Relaxed surfaces of MgAl2Ge2 (P-3m1)

Miller indices refer to the conventional cell with roughly a = 4.1 Å, c = 6.8 Å. A slab's termination, or an adsorbate's site, needn't be the most stable one. Unless it was free, the lattice is the bulk crystal's, which may come from another functional.

A (0001) slab (8 Al, 8 Ge and 4 Mg atoms), relaxed in r2SCAN:
20
Lattice="4.0942 0 0 0 7.0914 0 0 0 27.8609" pbc="T T F"
Mg 0 7.021 7.768
Ge 2.047 1.161 8.797
Ge 0 4.691 8.782
Al 0 2.398 9.565
Al 2.047 5.824 9.719
Al 0 4.761 11.432
Al 2.047 1.122 11.464
Ge 0 2.366 12.185
Ge 2.047 5.882 12.378
Mg 0 0 13.93
Mg 2.047 3.546 13.93
Ge 2.047 1.209 15.483
Ge 0 4.726 15.675
Al 0 2.33 16.429
Al 2.047 5.969 16.397
Al 2.047 1.268 18.142
Al 0 4.693 18.296
Ge 0 2.4 19.079
Ge 2.047 5.93 19.064
Mg 0 0.071 20.093

A (0001) slab with Al2Ge2 beyond the crystal's formula (4 Al, 4 Ge and 1 Mg atoms), relaxed in r2SCAN:
9
Lattice="4.0942 0 0 -2.0471 3.5457 0 0 0 24.5711" pbc="T T F"
Ge 2.047 1.182 7.074
Al 0 2.364 7.956
Al 2.047 1.182 9.667
Ge 0 2.364 10.668
Mg 0 0 12.286
Ge 2.047 1.182 13.903
Al 0 2.364 14.905
Al 2.047 1.182 16.615
Ge 0 2.364 17.498

A (0001) slab with Al4Ge6 beyond the crystal's formula (8 Al, 10 Ge and 2 Mg atoms), relaxed in r2SCAN:
20
Lattice="4.0942 0 0 0 7.0914 0 0 0 27.8609" pbc="T T F"
Ge 0 7.071 7.445
Ge 2.047 1.061 8.783
Ge 0 4.827 8.793
Al 0 2.453 9.433
Al 2.047 5.816 9.815
Al 2.047 1.102 11.405
Al 0 4.778 11.451
Ge 0 2.36 12.061
Ge 2.047 5.876 12.457
Mg 0 0 13.93
Mg 2.047 3.546 13.93
Ge 2.047 1.216 15.404
Ge 0 4.731 15.8
Al 0 2.314 16.41
Al 2.047 5.99 16.456
Al 2.047 1.276 18.046
Al 0 4.638 18.428
Ge 0 2.264 19.067
Ge 2.047 6.03 19.078
Ge 0 0.02 20.416
